Relaxed point defects in Y3Al5O12 (Ia-3d)

Each is one defect in a periodic cell, named by the atoms that it adds and removes. Nearby atoms may have rearranged, and its site needn't be the most stable one. Unless it was free, the lattice is the bulk crystal's, which may come from another functional.

One O vacancy (Al20O47Y12), loosely relaxed in r2SCAN:
79
Lattice="6.0052 6.0052 -6.0052 6.0052 6.0052 6.0052 6.0052 -6.0052 -6.0052" pbc="T T T"
O 11.642 0.605 -10.224
Al 10.506 0.002 -9.015
O 13.224 2.393 -8.633
O 9.383 1.216 -8.391
Al 12.016 2.992 -7.493
O 8.402 3.364 -7.214
O 7.806 -0.363 -6.59
O 6.609 -4.214 -6.364
O 12.609 4.227 -6.377
O 11.445 1.778 -6.318
Al 9.019 -1.5 -5.993
Al 6.005 0.004 -5.998
Y 9.007 1.504 -5.99
Al 9 4.509 -6.011
Y 15.014 4.509 -6.004
O 6.61 1.792 -5.634
O 10.247 -0.364 -5.38
O 7.788 5.637 -5.398
O 13.797 6.376 -5.4
O 8.407 -2.633 -4.785
O 14.392 2.643 -4.792
O 9.611 3.38 -4.792
Y 6.002 -3 -4.499
Al 6.002 3.005 -4.504
Y 12.007 3.051 -4.489
O 6.361 -0.605 -4.21
O 11.643 5.406 -4.216
O 8.636 1.215 -3.607
O 15.376 4.794 -3.609
O 9.373 7.217 -3.602
O 4.785 2.405 -3.374
O 7.219 3.606 -3.371
O 13.226 8.405 -3.373
Al 2.998 -2.993 -2.999
Y 4.47 -0.001 -2.994
Al 7.499 0.001 -3.002
Y 10.517 0.002 -2.994
Al 9.005 3.002 -3.002
Al 15.007 3.003 -3
Y 7.506 5.996 -3.014
Al 10.511 6.01 -2.997
Y 13.514 6.018 -2.993
Al 9.008 9.002 -2.999
O 4.787 -2.412 -2.613
O 10.804 2.388 -2.642
O 13.222 3.628 -2.624
O 8.638 -1.212 -2.398
O 2.628 1.224 -2.407
O 9.383 4.788 -2.401
O 6.368 0.61 -1.788
O 5.632 5.402 -1.797
O 11.647 6.608 -1.783
Y 6.009 2.991 -1.507
Al 12.014 2.997 -1.497
Y 12.019 9.021 -1.502
O 8.413 2.633 -1.215
O 3.611 3.378 -1.211
O 9.605 8.641 -1.209
O 4.213 -0.364 -0.601
O 10.222 0.371 -0.604
O 7.788 6.368 -0.595
O 11.405 4.216 -0.367
Al 6.003 0.011 -0.003
Y 2.985 1.499 -0.013
Al 9.008 1.502 0.004
Y 9.015 4.503 0.006
Al 6.008 5.979 -0.03
Al 9 7.509 0.006
O 5.397 1.79 0.369
O 6.605 4.212 0.358
O 11.406 10.225 0.367
O 10.22 6.379 0.602
O 9.614 2.631 1.22
Al 6.003 3.004 1.502
O 8.64 4.794 2.39
O 4.788 3.602 2.637
Al 7.437 6.061 2.889
O 6.372 5.405 4.208
Al 6.008 6.008 5.996

One interstitial Al atom (Al21O48Y12, charge +1), loosely relaxed in r2SCAN:
81
Lattice="6.0052 6.0052 -6.0052 6.0052 6.0052 6.0052 6.0052 -6.0052 -6.0052" pbc="T T T"
O 11.372 -0.112 -10.112
Al 10.731 1.469 -9.624
Al 10.365 -0.799 -8.685
O 13.413 2.589 -8.59
O 9.523 0.872 -8.405
Al 11.995 2.992 -7.599
O 9.698 -2.274 -7.448
O 8.424 3.384 -7.234
O 7.786 -0.345 -6.596
O 11.42 1.795 -6.408
O 12.567 4.229 -6.412
O 6.566 -4.199 -6.239
Y 14.958 4.482 -6.053
Al 9.072 -1.409 -6.041
Y 9.03 1.522 -5.985
Al 9.003 4.53 -5.999
O 6.648 1.811 -5.66
O 10.265 -0.315 -5.39
O 7.769 5.652 -5.388
O 13.741 6.391 -5.424
O 8.597 -2.593 -4.855
O 14.337 2.552 -4.842
O 9.624 3.401 -4.805
Y 6.384 -2.649 -4.513
Al 6.017 3.026 -4.536
Y 11.985 3.026 -4.532
O 6.411 -0.433 -4.21
O 12.376 0.654 -4.218
O 11.616 5.411 -4.231
O 15.118 4.649 -3.769
O 8.67 1.27 -3.622
O 9.381 7.241 -3.636
O 4.784 2.485 -3.38
O 7.239 3.599 -3.395
O 13.269 8.421 -3.353
Al 14.892 2.951 -3.095
Y 10.531 0.046 -2.995
Y 4.524 0.084 -3.022
Al 7.551 0.089 -2.977
Al 9.017 3.045 -3.023
Al 10.481 6.013 -3.016
Y 13.47 6.001 -3.04
Y 7.429 6.091 -2.997
O 4.708 -2.227 -2.626
O 10.766 2.406 -2.618
O 13.164 3.54 -2.599
O 8.692 -1.139 -2.425
O 9.341 4.82 -2.401
O 2.642 1.275 -2.344
O 6.383 0.641 -1.779
O 11.631 6.624 -1.813
O 5.778 5.277 -1.664
Y 6.135 2.972 -1.476
Al 11.954 2.975 -1.452
Y 11.997 8.975 -1.509
O 8.439 2.655 -1.196
O 9.673 8.638 -1.225
O 4.186 -0.319 -0.598
O 10.214 0.375 -0.566
O 7.825 6.369 -0.622
O 11.386 4.26 -0.361
Al 5.973 -0.006 -0.012
Y 2.986 1.495 0.015
Al 8.962 1.476 -0.015
Y 9.041 4.545 -0.028
Al 6.058 6.015 0.031
Al 12.014 6.076 -0.03
Al 9.026 7.508 -0.046
Al 11.973 11.92 0.011
O 11.392 10.133 0.239
O 5.365 1.831 0.358
O 6.698 4.205 0.427
O 10.249 6.413 0.597
O 9.554 2.497 1.346
Al 6.025 3.009 1.509
O 8.611 4.924 2.342
O 4.844 3.638 2.647
Al 3.118 3.034 3.017
Al 8.88 3.287 3.012
Al 7.49 6.104 3.011
O 6.398 5.462 4.224

One interstitial Al atom (Al21O48Y12, charge +2, atomic moments summing to 0.7 μB), loosely relaxed in r2SCAN:
81
Lattice="6.0052 6.0052 -6.0052 6.0052 6.0052 6.0052 6.0052 -6.0052 -6.0052" pbc="T T T"
O 11.452 0.17 -10.077
Al 10.637 1.696 -9.668
Al 10.414 -0.666 -8.709
O 13.273 2.427 -8.674
O 9.548 0.942 -8.423
O 9.725 -2.26 -7.462
Al 12.045 2.98 -7.518
O 8.402 3.38 -7.22
O 7.794 -0.354 -6.577
O 11.45 1.771 -6.394
O 12.584 4.232 -6.419
O 6.611 -4.186 -6.287
Al 9.102 -1.415 -6.052
Y 9.028 1.519 -5.974
Al 9.001 4.519 -5.997
Y 14.977 4.494 -6.036
O 6.638 1.816 -5.66
O 10.28 -0.315 -5.391
O 7.787 5.658 -5.384
O 13.731 6.377 -5.427
O 8.637 -2.619 -4.87
O 14.345 2.579 -4.821
O 9.626 3.388 -4.805
Y 6.453 -2.603 -4.601
Al 6.025 3.016 -4.523
Y 11.988 3.013 -4.511
O 6.378 -0.437 -4.203
O 12.389 0.641 -4.2
O 11.62 5.409 -4.238
O 15.204 4.689 -3.769
O 8.669 1.248 -3.614
O 9.386 7.226 -3.617
O 4.794 2.445 -3.379
O 7.241 3.604 -3.393
O 13.207 8.413 -3.318
Al 14.921 2.993 -3.078
Y 10.525 0.009 -3.003
Al 7.535 0.078 -2.978
Y 4.522 0.155 -3.044
Al 9.027 3.024 -3.021
Y 7.508 5.999 -2.995
Al 10.502 6.006 -3.01
Y 13.477 5.999 -3.043
Al 9.087 8.997 -2.989
O 4.721 -2.633 -2.7
O 10.78 2.389 -2.628
O 13.178 3.591 -2.61
O 8.623 -1.204 -2.45
O 9.376 4.796 -2.399
O 2.643 1.303 -2.339
O 6.378 0.642 -1.779
O 11.639 6.626 -1.807
O 5.806 5.291 -1.674
Y 6.121 2.983 -1.468
Al 11.964 2.985 -1.478
Y 11.961 9.003 -1.48
O 8.423 2.658 -1.224
O 9.614 8.643 -1.222
O 4.199 -0.371 -0.659
O 10.205 0.386 -0.57
O 7.836 6.355 -0.605
O 11.384 4.259 -0.374
Al 8.924 1.473 -0.05
Al 5.971 -0.006 -0.016
Y 3.005 1.474 -0.001
Y 9.045 4.534 -0.024
Al 6.077 6.002 0.047
Al 12.006 6.089 -0.04
Al 9.013 7.508 -0.018
Al 11.983 11.976 0.02
O 11.391 10.19 0.321
O 5.348 1.819 0.354
O 6.69 4.193 0.449
O 10.246 6.415 0.6
O 9.414 2.529 1.311
Al 5.986 2.998 1.52
O 8.656 4.926 2.408
O 4.813 3.63 2.667
Al 8.779 3.268 3.028
Al 7.497 6.11 3.041
O 6.393 5.452 4.24

One Al vacancy (Al19O48Y12, charge -1, atomic moments summing to 1.7 μB), loosely relaxed in r2SCAN:
79
Lattice="6.0052 6.0052 -6.0052 6.0052 6.0052 6.0052 6.0052 -6.0052 -6.0052" pbc="T T T"
O 11.648 0.599 -10.224
Al 10.509 -0.001 -9.008
O 13.212 2.426 -8.629
O 9.37 1.215 -8.408
Al 11.996 2.999 -7.506
O 8.407 3.367 -7.216
O 7.805 -0.387 -6.579
O 6.609 -4.214 -6.374
O 11.398 1.796 -6.367
O 12.641 4.218 -6.412
Al 9.025 -1.505 -6.007
Al 6.019 -0.013 -5.978
Y 9 1.487 -6.022
Al 9.017 4.499 -5.998
Y 15.007 4.516 -5.99
Al 6.013 6.004 -6.002
O 6.633 1.785 -5.602
O 10.236 -0.373 -5.406
O 7.791 5.621 -5.422
O 13.812 6.392 -5.433
O 8.384 -2.605 -4.787
O 14.412 2.638 -4.795
O 9.61 3.36 -4.788
Y 6.012 -3.021 -4.506
Al 5.989 3.004 -4.506
Y 12.001 3.021 -4.486
O 11.802 5.289 -4.327
O 6.365 -0.616 -4.2
O 12.381 0.595 -4.218
O 9.215 7.329 -3.717
O 8.646 1.197 -3.616
O 15.375 4.789 -3.605
O 4.78 2.403 -3.372
O 7.207 3.577 -3.386
O 13.229 8.424 -3.389
Al 8.996 -2.973 -2.987
Y 4.496 -0.001 -3.004
Al 7.504 0.001 -3.002
Y 10.519 0.001 -3.002
Al 8.996 2.974 -3.018
Al 15.006 3.007 -3.001
Y 7.598 6.003 -3.003
Y 13.406 6 -3.006
Al 15.005 9.002 -3.006
O 4.78 -2.407 -2.635
O 10.79 2.39 -2.625
O 13.232 3.585 -2.615
O 8.647 -1.197 -2.392
O 2.638 1.213 -2.41
O 9.211 4.682 -2.287
O 6.365 0.615 -1.804
O 5.643 5.406 -1.787
O 11.801 6.722 -1.678
Y 6.013 3.02 -1.509
Al 12.003 3.011 -1.497
Y 12 8.998 -1.515
O 8.383 2.603 -1.219
O 3.619 3.364 -1.208
O 9.61 8.649 -1.22
O 4.224 -0.379 -0.616
O 10.236 0.371 -0.601
O 7.791 6.389 -0.584
O 11.404 4.224 -0.362
Al 6.02 0.009 -0.025
Y 3.013 1.487 0.002
Al 9.027 1.505 0
Y 9.022 4.516 -0.005
Al 6.013 6.007 -0.004
Al 9.017 7.512 -0.008
O 5.4 1.782 0.359
O 6.608 4.213 0.365
O 11.398 10.216 0.361
O 10.229 6.383 0.613
O 9.623 2.64 1.207
Al 5.998 2.993 1.495
O 8.641 4.791 2.409
O 4.786 3.615 2.624
Al 7.508 6.006 3.002
O 6.376 5.411 4.216

One Al vacancy (Al19O48Y12, charge +1), loosely relaxed in r2SCAN:
79
Lattice="6.0052 6.0052 -6.0052 6.0052 6.0052 6.0052 6.0052 -6.0052 -6.0052" pbc="T T T"
O 11.69 0.643 -10.183
Al 10.563 0.007 -8.984
Al 9.014 2.989 -8.971
O 13.219 2.487 -8.572
O 9.393 1.201 -8.378
Al 11.997 3.039 -7.462
O 8.41 3.404 -7.201
O 7.703 -0.312 -6.645
O 11.432 1.78 -6.369
O 6.607 -4.187 -6.344
O 12.619 4.242 -6.324
Al 6.019 -5.956 -5.965
Al 8.98 -1.454 -6.041
Y 9.038 1.524 -6.04
Al 9.034 4.52 -5.961
Y 15.03 4.511 -5.986
Al 6.06 -0.056 -5.744
O 6.525 1.77 -5.73
O 10.212 -0.338 -5.449
O 7.799 5.637 -5.404
O 13.79 6.387 -5.364
O 8.337 -2.485 -4.789
O 14.457 2.622 -4.798
O 9.652 3.336 -4.801
Y 12.067 2.931 -4.488
Al 6.022 2.997 -4.5
Y 6.034 -3.026 -4.448
O 12.398 0.58 -4.229
O 11.718 5.249 -4.153
O 6.379 -0.608 -4.082
O 9.147 7.415 -3.733
O 8.636 1.194 -3.62
O 15.399 4.813 -3.59
O 4.822 2.396 -3.353
O 7.277 3.581 -3.387
O 10.337 5.702 -3.358
O 13.155 8.315 -3.269
Al 8.995 -2.942 -2.993
Y 10.519 0.01 -3.023
Al 9.043 2.944 -3.047
Al 3.034 2.989 -2.987
Y 13.555 5.946 -3.015
Y 7.626 6.06 -3.027
Y 4.493 -0.01 -2.891
Al 7.536 0.008 -2.915
O 4.771 -2.387 -2.594
O 10.832 2.368 -2.629
O 13.263 3.598 -2.611
O 9.582 4.746 -2.464
O 2.65 1.217 -2.396
O 8.676 -1.187 -2.321
O 5.699 5.388 -1.786
O 6.402 0.641 -1.736
Y 6.029 3.03 -1.482
Al 12.021 3.027 -1.482
Y 12.04 9.226 -1.486
O 8.478 2.695 -1.221
O 3.614 3.399 -1.208
O 9.709 8.636 -1.224
O 4.24 -0.357 -0.566
O 10.231 0.383 -0.568
O 7.857 6.346 -0.61
O 11.45 4.277 -0.346
Al 6.005 0.022 0.012
Al 9.012 1.513 0.012
Al 6.031 5.992 -0.014
Al 9.066 7.507 -0.026
Y 3.007 1.545 0.077
Y 9.029 4.515 0.09
O 5.408 1.776 0.396
O 6.632 4.194 0.411
O 11.425 10.265 0.422
O 10.279 6.369 0.592
O 9.582 2.628 1.256
Al 5.991 2.973 1.538
O 8.627 4.776 2.423
O 4.803 3.675 2.642
Al 7.52 6.023 3.009
O 6.375 5.451 4.234

One Al vacancy (Al19O48Y12, charge +3), loosely relaxed in r2SCAN:
79
Lattice="6.0052 6.0052 -6.0052 6.0052 6.0052 6.0052 6.0052 -6.0052 -6.0052" pbc="T T T"
O 11.649 0.655 -10.178
Al 10.503 0.022 -8.993
Al 9.01 3 -8.968
O 13.318 2.41 -8.635
O 9.357 1.208 -8.368
Al 12.043 3.018 -7.493
O 8.404 3.425 -7.187
O 7.722 -0.353 -6.598
O 6.603 -4.169 -6.385
O 11.435 1.776 -6.397
O 12.586 4.262 -6.334
Al 6.004 -5.939 -5.973
Al 8.998 -1.49 -5.986
Y 9.025 1.535 -6.022
Y 15.02 4.543 -5.974
Al 9.024 4.553 -5.956
Al 6.054 -0.059 -5.762
O 6.518 1.768 -5.74
O 10.201 -0.343 -5.404
O 13.779 6.418 -5.407
O 7.838 5.736 -5.319
O 14.438 2.64 -4.83
O 9.639 3.395 -4.776
O 8.491 -2.703 -4.744
Y 5.994 -3.026 -4.499
Y 12.042 2.921 -4.508
Al 5.996 2.997 -4.516
O 11.679 5.365 -4.278
O 12.381 0.603 -4.223
O 6.409 -0.637 -4.104
O 8.62 1.236 -3.644
O 15.374 4.833 -3.633
O 4.791 2.41 -3.373
O 7.234 3.614 -3.392
O 13.156 8.34 -3.289
O 11.131 6.172 -3.206
Al 9.007 2.955 -3.053
O 9.753 5.91 -3.065
Y 4.488 -0.011 -2.961
Y 10.521 0.083 -2.984
Al 15.023 3.024 -3.044
Y 7.417 5.989 -2.962
Y 13.579 5.977 -2.998
Al 8.979 -2.746 -2.923
Al 7.509 0.081 -2.94
O 13.221 3.648 -2.662
O 4.812 -2.42 -2.624
O 10.804 2.403 -2.642
O 2.628 1.246 -2.434
O 8.637 -1.1 -2.308
O 9.423 4.73 -2.289
O 6.361 0.695 -1.776
O 5.637 5.389 -1.794
Y 5.994 3.033 -1.49
Al 12 3.063 -1.51
Y 12.062 9.225 -1.491
O 3.574 3.433 -1.252
O 9.663 8.618 -1.289
O 8.448 2.705 -1.234
O 4.206 -0.33 -0.636
O 10.235 0.405 -0.575
O 7.805 6.361 -0.618
O 11.436 4.282 -0.349
Y 2.949 1.535 -0.187
Al 6 0.079 -0.068
Al 9.01 1.538 -0.004
Al 5.998 5.995 0.011
Al 9.039 7.509 -0.047
Y 8.978 4.517 0.111
O 5.31 1.786 0.405
O 6.595 4.201 0.407
O 11.437 10.284 0.408
O 10.261 6.374 0.575
O 9.588 2.634 1.256
Al 5.965 2.978 1.532
O 8.63 4.783 2.43
O 4.767 3.644 2.661
Al 7.509 6.022 2.994
O 6.394 5.463 4.246

One Al vacancy (Al19O48Y12, atomic moments summing to 0.9 μB), loosely relaxed in r2SCAN:
79
Lattice="6.0052 6.0052 -6.0052 6.0052 6.0052 6.0052 6.0052 -6.0052 -6.0052" pbc="T T T"
O 11.688 0.636 -10.197
Al 10.558 0.008 -8.99
Al 9.021 2.979 -8.971
O 13.225 2.444 -8.612
O 9.404 1.212 -8.381
Al 12.01 3.01 -7.497
O 8.42 3.404 -7.191
O 7.698 -0.307 -6.648
O 12.69 4.227 -6.455
O 6.617 -4.192 -6.357
O 11.408 1.813 -6.356
Al 8.973 -1.449 -6.059
Al 6.035 -5.96 -5.974
Y 9.033 1.529 -6.039
Al 9.044 4.531 -5.959
Y 15.025 4.522 -6.003
Al 12.068 6.003 -5.976
Al 6.044 -0.066 -5.761
O 6.505 1.765 -5.746
O 10.206 -0.332 -5.461
O 7.81 5.648 -5.406
O 13.872 6.407 -5.426
O 8.342 -2.487 -4.808
O 14.459 2.644 -4.803
O 9.613 3.37 -4.759
Y 6.036 -3.03 -4.476
Al 6.003 2.989 -4.514
Y 12.037 3.087 -4.496
O 11.935 5.271 -4.305
O 12.392 0.593 -4.223
O 6.381 -0.614 -4.095
O 9.198 7.412 -3.758
O 8.63 1.185 -3.63
O 15.402 4.81 -3.598
O 4.81 2.393 -3.364
O 7.25 3.559 -3.403
O 13.169 8.334 -3.285
Y 13.501 5.944 -3.076
Al 9.01 -2.953 -3.018
Y 10.532 0.031 -3.031
Al 8.995 2.919 -3.02
Al 3.026 2.995 -2.998
Y 7.648 6.087 -3.038
Y 4.503 -0.017 -2.887
Al 7.536 -0.005 -2.918
O 10.189 5.601 -2.736
O 4.781 -2.399 -2.618
O 10.801 2.406 -2.622
O 13.267 3.583 -2.594
O 8.696 -1.196 -2.359
O 2.662 1.217 -2.402
O 9.324 4.643 -2.169
O 6.396 0.635 -1.754
O 5.701 5.41 -1.786
Y 6.031 3.028 -1.493
Al 12.018 3.025 -1.487
Y 12.038 9.22 -1.507
O 8.418 2.637 -1.208
O 3.622 3.403 -1.216
O 9.709 8.633 -1.233
O 4.258 -0.368 -0.58
O 10.273 0.386 -0.604
O 7.828 6.391 -0.589
O 11.446 4.265 -0.344
Al 9.064 1.517 -0.009
Al 6.027 6.027 -0.011
Al 9.063 7.516 -0.02
Y 3.051 1.538 0.073
Y 8.97 4.511 0.121
O 5.431 1.789 0.363
O 6.625 4.21 0.407
O 11.436 10.262 0.403
O 10.264 6.36 0.599
O 9.607 2.634 1.246
Al 5.997 2.971 1.523
O 8.625 4.771 2.446
O 4.814 3.681 2.626
Al 7.523 6.036 3.001
O 6.393 5.443 4.228

One Al vacancy (Al19O48Y12, charge +2, atomic moments summing to 0.9 μB), loosely relaxed in r2SCAN:
79
Lattice="6.0052 6.0052 -6.0052 6.0052 6.0052 6.0052 6.0052 -6.0052 -6.0052" pbc="T T T"
O 11.695 0.65 -10.181
Al 10.558 0.006 -8.992
Al 9.015 2.987 -8.968
O 13.244 2.467 -8.575
O 9.381 1.19 -8.38
Al 12.007 3.043 -7.461
O 8.413 3.404 -7.207
O 7.705 -0.335 -6.642
O 6.611 -4.183 -6.356
O 11.44 1.771 -6.381
O 12.554 4.263 -6.265
Al 6.018 -5.953 -5.967
Al 8.982 -1.474 -6.036
Y 9.032 1.514 -6.048
Al 9.037 4.522 -5.974
Y 15.038 4.506 -5.985
Al 6.058 -0.062 -5.756
O 6.533 1.764 -5.728
O 10.209 -0.352 -5.449
O 7.812 5.653 -5.396
O 13.753 6.383 -5.366
O 8.366 -2.547 -4.78
O 14.445 2.621 -4.811
O 9.644 3.332 -4.808
Y 6.022 -3.024 -4.462
Y 12.054 2.888 -4.48
Al 6.036 3.002 -4.505
O 12.39 0.582 -4.231
O 6.388 -0.635 -4.102
O 11.479 5.29 -4.008
O 9.231 7.393 -3.737
O 8.639 1.179 -3.635
O 15.39 4.822 -3.609
O 4.824 2.414 -3.362
O 7.303 3.593 -3.387
O 13.145 8.298 -3.27
Al 9.043 2.904 -3.065
Al 9.02 -2.937 -2.974
Y 10.517 -0.001 -3.017
Al 3.028 2.998 -3.007
Y 7.586 6.045 -3.013
Y 13.563 5.958 -3.012
Y 4.494 0.003 -2.933
Al 7.537 -0.003 -2.94
O 10.632 5.769 -2.945
O 4.781 -2.392 -2.599
O 10.819 2.378 -2.631
O 13.241 3.624 -2.64
O 9.603 4.861 -2.528
O 2.645 1.225 -2.417
O 8.663 -1.194 -2.313
O 6.405 0.654 -1.776
O 5.689 5.382 -1.794
Al 12.017 3.033 -1.489
Y 6.032 3.053 -1.495
Y 12.054 9.219 -1.483
O 8.492 2.709 -1.234
O 3.604 3.399 -1.226
O 9.719 8.618 -1.225
O 4.239 -0.345 -0.587
O 10.219 0.38 -0.561
O 7.855 6.337 -0.619
O 11.427 4.274 -0.357
Al 6.006 0.066 -0.076
Y 3.003 1.531 -0.01
Al 8.998 1.513 0.009
Al 6.025 5.984 -0.019
Al 9.065 7.497 -0.025
Y 9.009 4.507 0.115
O 5.402 1.777 0.38
O 6.628 4.192 0.409
O 11.434 10.269 0.421
O 10.276 6.362 0.602
O 9.57 2.616 1.263
Al 5.992 2.969 1.534
O 8.626 4.775 2.426
O 4.807 3.674 2.643
Al 7.514 6.022 3.007
O 6.375 5.454 4.238

One interstitial O atom (Al20O49Y12), loosely relaxed in r2SCAN:
81
Lattice="6.0052 6.0052 -6.0052 6.0052 6.0052 6.0052 6.0052 -6.0052 -6.0052" pbc="T T T"
O 11.436 -0.012 -10.379
O 11.799 1.221 -9.566
Al 10.441 -0.035 -8.877
O 13.286 2.62 -8.556
O 9.321 1.219 -8.366
Al 11.991 3.058 -7.492
O 8.4 3.394 -7.229
O 7.779 -0.362 -6.609
O 11.396 1.805 -6.392
O 6.539 -4.219 -6.302
O 12.586 4.257 -6.333
Al 9.008 -1.482 -6.014
Al 12.008 0.012 -6.009
Y 8.986 1.523 -6.005
Al 9.005 4.524 -6.019
Y 14.999 4.516 -6.013
O 6.612 1.803 -5.646
O 10.214 -0.345 -5.408
O 7.763 5.643 -5.44
O 13.808 6.391 -5.397
O 8.415 -2.594 -4.783
O 14.394 2.643 -4.798
O 9.604 3.398 -4.794
Y 6.086 -2.789 -4.486
Al 5.986 3.015 -4.52
Y 12.001 3.016 -4.499
O 6.376 -0.517 -4.211
O 12.378 0.63 -4.245
O 11.624 5.43 -4.207
O 8.634 1.248 -3.62
O 9.328 7.221 -3.599
O 15.299 4.777 -3.524
O 4.778 2.422 -3.372
O 7.213 3.613 -3.383
O 13.227 8.417 -3.382
Al 3.011 -2.993 -3.009
Al 9.01 -2.965 -2.979
Y 4.489 0.036 -2.987
Al 7.514 0.047 -2.981
Y 10.497 0.017 -3.034
Al 9.006 3.01 -3.001
Al 14.978 3.005 -2.988
Y 7.501 5.929 -2.996
Al 10.488 6.026 -2.999
Y 13.48 6.013 -3.003
O 4.774 -2.324 -2.619
O 10.779 2.396 -2.634
O 13.187 3.58 -2.613
O 8.667 -1.15 -2.389
O 2.609 1.221 -2.395
O 9.386 4.788 -2.392
O 6.367 0.626 -1.774
O 11.622 6.639 -1.791
O 5.613 5.329 -1.735
Y 5.996 3.002 -1.493
Al 11.974 2.992 -1.478
Y 11.999 8.985 -1.525
O 8.399 2.645 -1.212
O 3.589 3.358 -1.197
O 9.627 8.65 -1.215
O 10.217 0.375 -0.664
O 4.204 -0.33 -0.594
O 7.784 6.378 -0.631
O 11.4 4.26 -0.383
Al 5.997 0.023 0.016
Y 2.978 1.517 0.036
Al 9.026 1.511 -0.005
Y 9.006 4.51 0.011
Al 11.996 6.048 -0.011
Al 8.992 7.52 -0.018
O 11.38 10.172 0.282
O 5.39 1.803 0.38
O 6.617 4.229 0.382
O 10.211 6.397 0.599
O 9.634 2.634 1.217
Al 6.006 3.017 1.5
O 8.643 4.805 2.373
O 4.78 3.61 2.624
Al 7.509 6.018 2.954
O 6.377 5.399 4.151
Al 6.012 5.964 5.856

One interstitial O atom (Al20O49Y12, charge +2), loosely relaxed in r2SCAN:
81
Lattice="6.0052 6.0052 -6.0052 6.0052 6.0052 6.0052 6.0052 -6.0052 -6.0052" pbc="T T T"
Al 12.008 0.007 -11.998
O 11.639 0.61 -10.251
Al 10.494 -0.009 -9.07
Al 9.019 2.985 -9.01
Al 14.995 2.993 -9.008
O 13.235 2.386 -8.652
O 9.384 1.204 -8.415
Al 12.038 3.02 -7.538
O 8.393 3.383 -7.225
O 7.773 -0.365 -6.628
O 11.356 1.755 -6.495
O 6.615 -4.237 -6.394
O 12.634 4.198 -6.364
Al 8.964 -1.515 -6.022
Y 8.972 1.491 -5.985
Al 9.017 4.493 -5.998
Y 15.014 4.507 -5.991
O 6.602 1.779 -5.637
O 10.197 -0.386 -5.488
O 7.802 5.638 -5.425
O 13.792 6.361 -5.403
O 8.392 -2.63 -4.785
O 9.611 3.364 -4.781
O 14.418 2.552 -4.739
Y 6.008 -3.018 -4.518
O 11.921 0.72 -4.514
Al 6.008 3.008 -4.515
Y 11.893 3.178 -4.482
O 6.393 -0.612 -4.234
O 11.627 5.422 -4.209
O 13.027 1.13 -3.85
O 8.645 1.197 -3.605
O 15.362 4.771 -3.643
O 9.379 7.222 -3.594
O 4.785 2.402 -3.391
O 7.232 3.59 -3.386
O 13.218 8.41 -3.37
Y 7.513 5.983 -3.051
Y 4.57 -0.016 -3.036
Al 7.503 -0.005 -3.012
Al 8.995 2.993 -2.986
Al 10.498 6.014 -2.978
Y 13.507 6.012 -2.996
Y 10.434 -0.03 -2.925
Al 3.03 3.019 -2.935
O 4.803 -2.401 -2.646
O 10.782 2.397 -2.619
O 13.226 3.624 -2.64
O 8.621 -1.22 -2.377
O 9.372 4.787 -2.393
O 2.783 1.181 -2.239
O 5.625 5.334 -1.895
O 6.381 0.597 -1.793
O 11.636 6.618 -1.783
Y 6.012 2.962 -1.518
Al 12.019 2.992 -1.504
Y 11.988 8.969 -1.501
O 8.387 2.623 -1.212
O 3.616 3.381 -1.207
O 9.59 8.636 -1.186
O 4.251 -0.408 -0.583
O 10.206 0.354 -0.606
O 7.738 6.365 -0.597
O 11.408 4.206 -0.373
Al 5.931 5.91 -0.222
Al 6.013 0.014 -0.006
Al 8.992 1.499 0.005
Y 9 4.491 -0.001
Al 12.001 5.989 -0.012
Al 9.002 7.454 -0.028
Y 3.059 1.51 0.057
O 5.412 1.787 0.371
O 6.579 4.235 0.357
O 11.409 10.227 0.355
O 10.214 6.344 0.595
O 9.602 2.627 1.212
Al 5.996 3.016 1.504
O 8.668 4.769 2.425
O 4.77 3.619 2.644
Al 7.716 5.897 3.308
O 6.342 5.395 4.201

One interstitial O atom (Al20O49Y12, charge +1, atomic moments summing to 0.9 μB), loosely relaxed in r2SCAN:
81
Lattice="6.0052 6.0052 -6.0052 6.0052 6.0052 6.0052 6.0052 -6.0052 -6.0052" pbc="T T T"
O 11.513 0.084 -10.316
O 11.747 1.314 -9.517
Al 10.429 -0.056 -8.838
O 13.288 2.64 -8.549
O 9.321 1.213 -8.359
Al 11.938 3.062 -7.473
O 8.408 3.392 -7.232
O 7.773 -0.363 -6.607
O 11.389 1.795 -6.39
O 6.54 -4.211 -6.298
O 12.586 4.244 -6.344
Al 9.002 -1.483 -6.013
Al 12.012 0.006 -6.008
Y 8.975 1.517 -6
Al 9.005 4.517 -6.012
Y 15.003 4.517 -5.989
O 6.605 1.812 -5.651
O 10.216 -0.352 -5.41
O 7.766 5.645 -5.432
O 13.799 6.386 -5.4
O 8.413 -2.604 -4.78
O 14.396 2.641 -4.798
O 9.602 3.385 -4.791
Y 6.068 -2.737 -4.546
Al 5.985 3.013 -4.515
Y 12.003 3.012 -4.485
O 6.363 -0.512 -4.222
O 12.377 0.624 -4.247
O 11.617 5.421 -4.212
O 8.636 1.225 -3.609
O 9.312 7.217 -3.585
O 15.323 4.782 -3.547
O 4.776 2.418 -3.37
O 7.216 3.597 -3.377
O 13.233 8.414 -3.38
Y 10.505 0.006 -3.052
Y 4.477 0.049 -2.996
Al 7.493 0.047 -2.986
Al 9.014 2.989 -2.999
Al 14.979 3.004 -2.991
Y 7.529 5.859 -2.993
Al 10.49 6.022 -3
Y 13.474 6.014 -3.012
O 4.781 -2.333 -2.643
O 10.783 2.378 -2.633
O 13.194 3.587 -2.618
O 8.614 -1.198 -2.398
O 2.604 1.225 -2.391
O 9.386 4.779 -2.395
O 6.357 0.62 -1.772
O 11.62 6.653 -1.8
O 5.634 5.331 -1.74
Y 5.997 2.988 -1.484
Al 11.978 2.992 -1.49
Y 12.022 9.004 -1.518
O 8.401 2.635 -1.214
O 3.589 3.369 -1.204
O 9.618 8.659 -1.222
O 4.203 -0.342 -0.6
O 10.219 0.359 -0.644
O 7.783 6.39 -0.65
O 11.393 4.269 -0.408
Al 5.99 0.02 0.017
Y 2.983 1.511 0.016
Al 9.021 1.503 -0.004
Y 8.999 4.507 0.015
Al 11.989 6.062 -0.027
Al 8.995 7.523 -0.02
O 11.396 10.211 0.319
O 5.381 1.799 0.388
O 6.625 4.226 0.379
O 10.208 6.397 0.591
O 9.636 2.63 1.212
Al 6.019 3.013 1.498
O 8.645 4.806 2.371
O 4.798 3.619 2.623
Al 3.065 3.021 2.994
Al 9.013 3.012 2.99
Al 7.51 6.017 2.955
O 6.376 5.403 4.153
Al 6.022 5.976 5.853
